Relaxed surfaces of Si2N2O (Pbcn)

Miller indices refer to the conventional cell with roughly a = 8.9 Å, b = 5.5 Å, c = 4.9 Å. A slab's termination, or an adsorbate's site, needn't be the most stable one. Unless it was free, the lattice is the bulk crystal's, which may come from another functional.

A (100) slab (16 N, 8 O and 16 Si atoms), relaxed in r2SCAN:
40
Lattice="4.8541 0 0 0 5.5038 0 0 0 31.5157" pbc="T T F"
O 3.76 1.637 6.788
Si 3.483 1.913 8.252
N 1.796 2.104 8.833
Si 0.973 3.527 8.784
N 4.187 3.481 8.857
N 1.784 4.883 9.297
N 4.178 0.758 9.435
Si 0.991 0.87 9.721
Si 3.454 4.757 9.742
O 1.276 1.136 11.299
O 3.573 4.357 11.316
Si 1.434 0.814 12.879
Si 3.844 4.665 12.886
N 0.672 4.803 13.231
N 3.098 0.664 13.287
N 0.671 2.055 13.8
N 3.1 3.418 13.814
Si 3.856 1.912 14.195
Si 1.423 3.567 14.172
O 1.191 3.904 15.741
O 3.663 1.6 15.775
Si 3.431 1.937 17.344
Si 0.998 3.592 17.321
N 1.754 2.085 17.701
N 4.183 3.449 17.716
N 1.756 4.84 18.229
N 4.182 0.701 18.285
Si 1.01 0.839 18.63
Si 3.42 4.69 18.636
O 1.281 1.147 20.2
O 3.578 4.368 20.217
Si 1.4 0.746 21.773
Si 3.863 4.633 21.794
N 0.676 4.746 22.081
N 3.07 0.621 22.218
N 0.667 2.023 22.659
Si 3.881 1.977 22.732
N 3.059 3.4 22.682
Si 1.371 3.591 23.264
O 1.094 3.866 24.728
